Relaxed crystal structures

Y9C4OI8 (Pmmn), relaxed in r2SCAN+rVV10:
{"group": "Pmmn", "origin": 2, "cell": {"a": 3.842, "b": 28.992, "c": 10.822}, "sites": [["Y", "2a", 0.25, 0.25, 0.0431], ["Y", "4e", 0.25, 0.0292, 0.8938], ["Y", "4e", 0.25, 0.0794, 0.1792], ["Y", "4e", 0.25, 0.6364, 0.0347], ["Y", "4e", 0.25, 0.6851, 0.7575], ["C", "4e", 0.25, 0.1625, 0.1105], ["C", "4e", 0.25, 0.5554, 0.9636], ["O", "2b", 0.25, 0.75, 0.8562], ["I", "2a", 0.25, 0.25, 0.4204], ["I", "2b", 0.25, 0.75, 0.178], ["I", "4e", 0.25, 0.1268, 0.7464], ["I", "4e", 0.25, 0.5109, 0.3265], ["I", "4e", 0.25, 0.6039, 0.59]]}

Y8C3I9 (C2/m), relaxed in r2SCAN+rVV10:
{"group": "C2/m", "cell": {"a": 22.2, "b": 3.897, "c": 13.568, "beta": 101.94}, "sites": [["C", "2a", 0, 0, 0], ["C", "4i", 0.5761, 0, 0.2406], ["Y", "4i", 0.1015, 0, 0.1224], ["Y", "4i", 0.4719, 0, 0.1058], ["Y", "4i", 0.0441, 0, 0.3338], ["Y", "4i", 0.677, 0, 0.3379], ["I", "2d", 0, 0.5, 0.5], ["I", "4i", 0.911, 0, 0.2423], ["I", "4i", 0.1645, 0, 0.5074], ["I", "4i", 0.2475, 0, 0.2372], ["I", "4i", 0.6655, 0, 0.9991]]}

Y10C4I11 (C2/m), relaxed in r2SCAN+rVV10:
{"group": "C2/m", "cell": {"a": 22.179, "b": 3.889, "c": 18.902, "beta": 119.51}, "sites": [["C", "4i", 0.2676, 0, 0.0962], ["C", "4i", 0.8036, 0, 0.2901], ["Y", "4i", 0.2231, 0, 0.1942], ["Y", "4i", 0.8448, 0, 0.1805], ["Y", "4i", 0.6888, 0, 0.0066], ["Y", "4i", 0.3786, 0, 0.3655], ["Y", "4i", 0.7475, 0, 0.3685], ["I", "2c", 0, 0, 0.5], ["I", "4i", 0.4694, 0, 0.2921], ["I", "4i", 0.3388, 0, 0.5056], ["I", "4i", 0.1299, 0, 0.2879], ["I", "4i", 0.6023, 0, 0.0963], ["I", "4i", 0.067, 0, 0.9033]]}

Y3CI4 (C2/m), relaxed in r2SCAN+rVV10:
{"group": "C2/m", "cell": {"a": 22.157, "b": 3.943, "c": 18.374, "beta": 114.44}, "sites": [["C", "2a", 0, 0, 0], ["C", "4i", 0.6123, 0, 0.1905], ["Y", "4i", 0.1193, 0, 0.096], ["Y", "4i", 0.488, 0, 0.0849], ["Y", "4i", 0.0933, 0, 0.2649], ["Y", "4i", 0.7281, 0, 0.2681], ["Y", "2d", 0, 0.5, 0.5], ["I", "4i", 0.5777, 0, 0.3952], ["I", "4i", 0.9466, 0, 0.1922], ["I", "4i", 0.2382, 0, 0.399], ["I", "4i", 0.2817, 0, 0.1867], ["I", "4i", 0.665, 0, 0.9987], ["I", "4i", 0.9014, 0, 0.3903]]}

Y7C3OI6 (Pmma), relaxed in r2SCAN+rVV10:
{"group": "Pmma", "cell": {"a": 22.487, "b": 3.841, "c": 10.833}, "sites": [["C", "2a", 0, 0, 0], ["C", "4j", 0.1373, 0.5, 0.0775], ["Y", "4j", 0.0308, 0.5, 0.1441], ["Y", "4i", 0.1054, 0, 0.9317], ["Y", "4i", 0.166, 0, 0.2106], ["Y", "2f", 0.25, 0.5, 0.0126], ["O", "2e", 0.25, 0, 0.1136], ["I", "2f", 0.25, 0.5, 0.3888], ["I", "2e", 0.25, 0, 0.7912], ["I", "4j", 0.0921, 0.5, 0.7103], ["I", "4i", 0.0593, 0, 0.3737]]}

Y8C3I10 (C2/m), relaxed in r2SCAN+rVV10:
{"group": "C2/m", "cell": {"a": 31.46, "b": 3.919, "c": 10.429, "beta": 103.39}, "sites": [["C", "2a", 0, 0, 0], ["C", "4i", 0.6099, 0, 0.0786], ["Y", "4i", 0.0707, 0, 0.9268], ["Y", "4i", 0.534, 0, 0.1507], ["Y", "4i", 0.1396, 0, 0.2377], ["Y", "4i", 0.6709, 0, 0.9855], ["I", "4i", 0.6887, 0, 0.4457], ["I", "4i", 0.0701, 0, 0.387], ["I", "4i", 0.2329, 0, 0.1611], ["I", "4i", 0.1493, 0, 0.7623], ["I", "4i", 0.5389, 0, 0.6952]]}

Y8C6I9 (C2/m), relaxed in r2SCAN+rVV10:
{"group": "C2/m", "cell": {"a": 22.677, "b": 3.897, "c": 13.93, "beta": 97.3}, "sites": [["C", "4i", 0.0237, 0, 0.0312], ["C", "4i", 0.5557, 0, 0.2158], ["C", "4i", 0.6075, 0, 0.2805], ["Y", "4i", 0.1114, 0, 0.1464], ["Y", "4i", 0.4718, 0, 0.1131], ["Y", "4i", 0.0512, 0, 0.3406], ["Y", "4i", 0.6967, 0, 0.363], ["I", "2d", 0, 0.5, 0.5], ["I", "4i", 0.9173, 0, 0.2501], ["I", "4i", 0.1642, 0, 0.518], ["I", "4i", 0.253, 0, 0.2356], ["I", "4i", 0.6619, 0, 1.0014]]}

Y8C3I9 (C2/m), relaxed in LDA:
{"group": "C2/m", "cell": {"a": 21.616, "b": 3.814, "c": 13.275, "beta": 102.3}, "sites": [["C", "2a", 0, 0, 0], ["C", "4i", 0.5777, 0, 0.2419], ["Y", "4i", 0.1032, 0, 0.1234], ["Y", "4i", 0.4716, 0, 0.1061], ["Y", "4i", 0.0448, 0, 0.3355], ["Y", "4i", 0.6804, 0, 0.3417], ["I", "2d", 0, 0.5, 0.5], ["I", "4i", 0.91, 0, 0.2421], ["I", "4i", 0.1655, 0, 0.5115], ["I", "4i", 0.2492, 0, 0.236], ["I", "4i", 0.6672, 0, 0.9989]]}

Y8C3I9 (C2/m), relaxed in r2SCAN+rVV10:
{"group": "C2/m", "cell": {"a": 22.19, "b": 3.9, "c": 27.134, "beta": 101.95}, "sites": [["C", "4i", 0.2879, 0, 0.0595], ["C", "4i", 0.8641, 0, 0.1797], ["C", "4i", 0.7124, 0, 0.4394], ["Y", "4i", 0.389, 0, 0.1202], ["Y", "4i", 0.7596, 0, 0.1119], ["Y", "4i", 0.815, 0, 0.004], ["Y", "4i", 0.3325, 0, 0.2265], ["Y", "4i", 0.9655, 0, 0.2282], ["Y", "4i", 0.1855, 0, 0.4961], ["Y", "4i", 0.2431, 0, 0.3923], ["Y", "4i", 0.6109, 0, 0.3898], ["I", "4i", 0.789, 0, 0.3095], ["I", "4i", 0.1995, 0, 0.1809], ["I", "4i", 0.4533, 0, 0.3131], ["I", "4i", 0.5358, 0, 0.1777], ["I", "4i", 0.9531, 0, 0.0594], ["I", "4i", 0.3769, 0, 0.94], ["I", "4i", 0.3772, 0, 0.4384], ["I", "4i", 0.1232, 0, 0.3049], ["I", "4i", 0.0407, 0, 0.441]]}

Y8C3I9 (C2/m), relaxed in r2SCAN+rVV10:
{"group": "C2/m", "cell": {"a": 22.224, "b": 3.902, "c": 14.111, "beta": 107.58}, "sites": [["C", "2a", 0, 0, 0], ["C", "4i", 0.4985, 0, 0.2368], ["Y", "4i", 0.937, 0, 0.1215], ["Y", "4i", 0.5614, 0, 0.1048], ["Y", "4i", 0.0624, 0, 0.329], ["Y", "4i", 0.4263, 0, 0.3336], ["I", "2c", 0, 0, 0.5], ["I", "4i", 0.65, 0, 0.4935], ["I", "4i", 0.1662, 0, 0.2401], ["I", "4i", 0.8258, 0, 0.2317], ["I", "4i", 0.3347, 0, 0.9988]]}
